Relaxed surfaces of Sc5SbGa2 (Cmcm)

Miller indices refer to the conventional cell with roughly a = 14.1 Å, b = 8.2 Å, c = 6.0 Å. A slab's termination, or an adsorbate's site, needn't be the most stable one. Unless it was free, the lattice is the bulk crystal's, which may come from another functional.

A (100) slab (8 Ga, 4 Sb and 20 Sc atoms), relaxed in r2SCAN+rVV10 with the first 12 atoms held:
32
Lattice="6.0171 0 0 0 8.1148 0 0 0 27.1875" pbc="T T F"
Sc 1.504 3.171 10.969
Sc 4.513 4.944 10.969
Sb 1.504 0.892 12.719
Sc 4.513 2.168 12.719
Sc 1.504 5.947 12.719
Sb 4.513 7.222 12.719
Sc 1.504 3.171 14.469
Sc 4.513 4.944 14.469
Sc 0 0 15.192
Sc 3.009 0 15.192
Ga 4.513 2.401 15.498
Ga 1.504 5.714 15.498
Sc 4.513 1.024 7.614
Sc 1.504 7.09 7.614
Sc 0 4.057 8.206
Sc 3.009 4.057 8.206
Ga 1.504 1.625 8.327
Ga 4.513 6.489 8.327
Ga 4.513 2.421 9.981
Ga 1.504 5.694 9.981
Sc 0 0 10.211
Sc 3.009 0 10.211
Ga 1.504 1.621 17.04
Ga 4.513 6.494 17.04
Sc 0 4.057 17.322
Sc 3.009 4.057 17.322
Sc 4.513 0.952 17.907
Sc 1.504 7.163 17.907
Sc 1.504 2.245 19.681
Sc 4.513 5.87 19.681
Sb 4.513 2.975 19.855
Sb 1.504 5.14 19.855

A (001) slab (16 Ga, 8 Sb and 40 Sc atoms), relaxed in r2SCAN+rVV10:
64
Lattice="8.107 0 0 0.0156 14.0507 0 0 0 26.9342" pbc="T T F"
Sc 4.311 2.14 7.545
Sc 3.937 11.755 7.546
Sb 2.543 4.209 8.637
Sb 6.553 11.308 8.643
Ga 3.229 0.012 8.891
Ga 6.515 2.686 9.008
Ga 2.609 9.857 8.956
Sc 2.11 7.107 9.135
Sc 0.986 1.649 9.172
Sc 5.102 8.722 9.204
Sc 6.083 0.034 9.287
Sc 5.188 5.269 9.276
Sc 1.129 12.336 9.266
Ga 7.356 7.034 9.377
Sc 0.022 4.579 10.268
Sc 0.126 9.457 10.285
Sc 4.114 2.278 10.505
Sc 4.04 11.798 10.51
Ga 0.821 6.99 11.716
Sc 2.98 8.707 11.919
Sc 7.022 1.666 12.038
Sb 1.594 2.725 11.997
Ga 5.622 4.193 11.97
Sc 3.107 5.366 11.964
Sc 6.004 6.916 11.983
Sb 5.657 9.786 11.979
Ga 1.606 11.258 11.963
Sc 2.008 13.937 12.044
Ga 4.919 14.008 12.044
Sc 7.187 12.414 12.079
Sc 7.999 4.781 13.387
Sc 0.149 9.295 13.394
Sc 4.17 2.245 13.547
Sc 3.928 11.781 13.54
Sb 2.467 4.3 14.937
Sc 5.147 5.36 14.896
Sc 2.068 7.14 14.89
Ga 7.265 7.068 14.89
Sc 4.997 8.662 14.855
Sc 6.164 0.109 14.951
Sc 0.954 1.659 14.97
Ga 6.547 2.833 14.964
Ga 2.47 9.819 14.971
Sb 6.526 11.29 14.955
Sc 1.097 12.369 15.015
Ga 3.24 0.035 15.218
Sc 8.055 4.747 16.429
Sc 0.037 9.278 16.425
Sc 3.951 11.619 16.649
Sc 4.039 2.446 16.666
Sc 6.085 6.991 17.647
Ga 4.828 14.042 17.557
Sc 6.98 1.756 17.658
Sc 2.948 8.74 17.668
Sc 7.082 12.354 17.73
Sc 3.075 5.376 17.762
Sc 1.967 13.97 17.799
Ga 5.654 4.34 17.926
Ga 0.832 7.013 18.043
Ga 1.468 11.219 17.978
Sb 1.518 2.817 18.297
Sb 5.631 9.768 18.291
Sc 7.858 4.886 19.389
Sc 0.14 9.321 19.388

A (110) slab (8 Ga, 4 Sb and 20 Sc atoms), relaxed in r2SCAN+rVV10:
32
Lattice="6.0171 0 0 0 8.107 0 0 0 27.5748" pbc="T T F"
Sb 1.504 2.359 7.403
Ga 4.513 5.756 7.545
Sc 3.024 8.042 8.135
Sc 6.002 8.042 8.135
Sc 4.513 3.079 8.527
Sc 1.504 5.032 8.585
Sc 4.513 5.959 10.161
Ga 4.513 0.857 10.27
Ga 1.504 7.236 10.331
Sc 1.504 2.101 10.352
Sc 4.513 2.987 11.916
Sc 1.504 4.991 11.926
Sc 0.001 0.105 12.55
Sc 3.008 0.105 12.55
Sb 4.513 5.634 13.011
Ga 1.504 2.456 13.091
Ga 4.513 1.59 14.484
Sb 1.504 6.519 14.563
Sc 3.01 3.941 15.024
Sc 6.016 3.941 15.024
Sc 4.513 7.162 15.649
Sc 1.504 1.059 15.659
Sc 4.513 1.945 17.223
Ga 4.513 4.917 17.244
Ga 1.504 3.189 17.304
Sc 1.504 6.194 17.414
Sc 1.504 0.967 19.048
Sc 4.513 7.12 18.99
Sc 0.015 4.11 19.44
Sc 2.993 4.11 19.44
Ga 1.504 6.397 20.029
Sb 4.513 1.686 20.172

A (112) slab (16 Ga, 8 Sb and 40 Sc atoms), relaxed in r2SCAN+rVV10:
64
Lattice="8.107 0 0 0.0156 15.2849 0 0 0 25.4209" pbc="T T F"
Sb 1.487 0.665 7.38
Ga 2.605 8.684 7.9
Sc 8.081 3.102 8.047
Sc 4.182 10.883 7.992
Sc 4.999 7.424 8.182
Sc 7.091 15.048 8.239
Ga 7.276 5.826 8.489
Ga 4.963 13.461 8.698
Sc 2.03 6.119 8.808
Sc 2.074 13.535 8.84
Sc 4.029 0.856 8.915
Sc 0.054 8.475 8.936
Ga 1.662 10.835 9.407
Sc 5.153 4.422 9.488
Sc 7.211 12.035 9.49
Sb 2.499 3.387 9.578
Ga 6.487 1.941 10.027
Sb 5.711 9.568 10.127
Sc 0.964 0.93 10.642
Sc 8.026 4.384 10.811
Sc 3.033 8.563 10.771
Sc 3.918 11.923 10.88
Ga 3.236 14.708 11.294
Sc 6.126 14.775 11.3
Ga 0.842 7.032 11.394
Sc 6.077 6.987 11.44
Sc 4.141 2.061 11.772
Sc 0.176 9.788 11.75
Sc 3.105 5.534 11.984
Sc 1.103 13.221 12.095
Ga 5.633 4.461 12.403
Sb 6.549 12.177 12.463
Sb 1.573 3.108 12.958
Ga 2.489 10.824 13.018
Sc 7.019 2.064 13.326
Sc 5.017 9.751 13.437
Sc 3.981 13.224 13.649
Sc 7.947 5.497 13.671
Sc 2.045 8.298 13.981
Ga 7.28 8.252 14.027
Sc 1.996 0.51 14.121
Ga 4.887 0.577 14.127
Sc 4.205 3.362 14.541
Sc 5.089 6.722 14.649
Sc 0.096 10.901 14.61
Sc 7.158 14.355 14.779
Sb 2.411 5.717 15.294
Ga 1.635 13.344 15.393
Sb 5.624 11.898 15.843
Sc 0.911 3.25 15.931
Sc 2.97 10.863 15.933
Ga 6.461 4.45 16.014
Sc 8.069 6.81 16.485
Sc 4.094 14.429 16.506
Sc 6.048 1.75 16.581
Sc 6.093 9.166 16.613
Ga 3.16 1.823 16.723
Ga 0.847 9.459 16.932
Sc 1.031 0.237 17.182
Sc 3.123 7.86 17.239
Sc 3.941 4.402 17.429
Sc 0.042 12.183 17.374
Ga 5.518 6.601 17.521
Sb 6.635 14.62 18.041

A (011) slab (20 Ga, 10 Sb and 50 Sc atoms), relaxed in r2SCAN+rVV10:
80
Lattice="10.1023 0 0 0 14.0373 0 0 0 25.9273" pbc="T T F"
Sb 9.987 0 7.333
Sc 5.148 1.752 7.817
Sc 5.148 12.286 7.817
Sc 1.449 2.406 7.961
Sc 1.449 11.631 7.961
Sc 6.611 4.47 8.068
Sc 6.611 9.567 8.068
Ga 9.5 4.22 8.303
Ga 9.5 9.818 8.303
Ga 3.811 4.165 8.364
Sc 3.769 7.019 8.395
Sc 9.557 7.019 8.358
Ga 3.811 9.872 8.364
Sb 3.121 0 8.741
Sc 8.227 1.699 8.84
Sc 8.227 12.338 8.84
Sb 6.606 7.019 9.477
Sc 1.675 5.249 9.917
Sc 1.675 8.788 9.917
Ga 6.061 2.796 10.291
Ga 6.061 11.241 10.291
Sc 0.601 0 10.484
Sc 5.891 0 10.517
Sc 3.182 2.447 10.528
Sc 3.182 11.59 10.528
Ga 0.308 2.807 10.568
Ga 0.308 11.231 10.568
Sc 8.167 4.71 10.665
Sc 8.167 9.328 10.665
Sc 4.9 5.276 11.197
Sc 4.9 8.761 11.197
Sb 9.939 7.019 11.302
Sc 8.455 1.761 12.221
Sc 8.455 12.276 12.221
Sb 3.403 0 12.268
Ga 2.84 4.238 12.682
Ga 2.84 9.8 12.682
Sc 2.612 7.019 12.767
Sc 5.051 2.465 12.964
Sc 0 4.478 12.964
Sc 0 9.559 12.964
Sc 5.051 11.573 12.964
Ga 7.263 4.238 13.245
Sc 7.49 7.019 13.16
Ga 7.263 9.8 13.245
Sb 6.699 0 13.659
Sc 1.647 1.761 13.706
Sc 1.647 12.276 13.706
Sb 0.163 7.019 14.626
Sc 5.202 5.276 14.73
Sc 5.202 8.761 14.73
Sc 1.935 4.71 15.262
Sc 1.935 9.328 15.262
Sc 4.211 0 15.41
Sc 9.501 0 15.444
Sc 6.92 2.447 15.399
Ga 9.794 2.807 15.359
Ga 9.794 11.231 15.359
Sc 6.92 11.59 15.399
Ga 4.041 2.796 15.636
Ga 4.041 11.241 15.636
Sc 8.428 5.249 16.01
Sc 8.428 8.788 16.01
Sb 3.496 7.019 16.45
Sc 1.875 1.699 17.087
Sc 1.875 12.338 17.087
Sb 6.981 0 17.186
Sc 6.333 7.019 17.532
Ga 0.602 4.22 17.624
Ga 6.292 4.165 17.563
Sc 0.546 7.019 17.569
Ga 0.602 9.818 17.624
Ga 6.292 9.872 17.563
Sc 3.491 4.47 17.859
Sc 3.491 9.567 17.859
Sc 8.653 2.406 17.967
Sc 8.653 11.631 17.967
Sc 4.954 1.752 18.11
Sc 4.954 12.286 18.11
Sb 0.115 0 18.594

A (100) slab (16 Ga, 8 Sb and 40 Sc atoms), relaxed in r2SCAN+rVV10:
64
Lattice="6.0171 0 0 0 16.2296 0 0 0 28.9373" pbc="T T F"
Sb 4.513 10.959 7.28
Sb 1.504 13.385 7.28
Sc 1.504 10.532 7.462
Sc 4.513 13.813 7.462
Sc 4.513 1.064 9.338
Sc 1.504 7.051 9.338
Sc 4.513 9.035 9.342
Sc 1.504 15.309 9.342
Sc 0 12.172 9.866
Sc 3.009 12.172 9.866
Sc 0 4.057 9.978
Sc 3.009 4.057 9.978
Ga 1.504 1.663 10.141
Ga 4.513 6.452 10.141
Ga 1.504 9.682 10.051
Ga 4.513 14.662 10.051
Ga 4.513 2.422 11.745
Ga 1.504 5.693 11.745
Ga 4.513 10.546 11.702
Ga 1.504 13.798 11.702
Sc 3.013 0.012 11.984
Sc 6.013 0.012 11.984
Sc 0.004 8.103 11.984
Sc 3.004 8.103 11.984
Sc 1.504 3.154 12.743
Sc 4.513 4.961 12.743
Sc 1.504 11.267 12.687
Sc 4.513 13.077 12.687
Sb 1.504 0.871 14.469
Sc 4.513 2.166 14.469
Sc 1.504 5.949 14.469
Sb 4.513 7.244 14.469
Sb 1.504 9.014 14.469
Sc 4.513 10.299 14.469
Sc 1.504 14.046 14.469
Sb 4.513 15.33 14.469
Sc 1.504 3.154 16.194
Sc 4.513 4.961 16.194
Sc 1.504 11.267 16.25
Sc 4.513 13.077 16.25
Sc 3.013 0.012 16.953
Sc 6.013 0.012 16.953
Sc 0.004 8.103 16.953
Sc 3.004 8.103 16.953
Ga 4.513 2.422 17.192
Ga 1.504 5.693 17.192
Ga 4.513 10.546 17.235
Ga 1.504 13.798 17.235
Ga 1.504 1.663 18.796
Ga 4.513 6.452 18.796
Ga 1.504 9.682 18.886
Ga 4.513 14.662 18.886
Sc 0 4.057 18.959
Sc 3.009 4.057 18.959
Sc 0 12.172 19.072
Sc 3.009 12.172 19.072
Sc 4.513 1.064 19.599
Sc 1.504 7.051 19.599
Sc 4.513 9.035 19.595
Sc 1.504 15.309 19.595
Sc 1.504 10.532 21.475
Sc 4.513 13.813 21.475
Sb 4.513 10.959 21.657
Sb 1.504 13.385 21.657
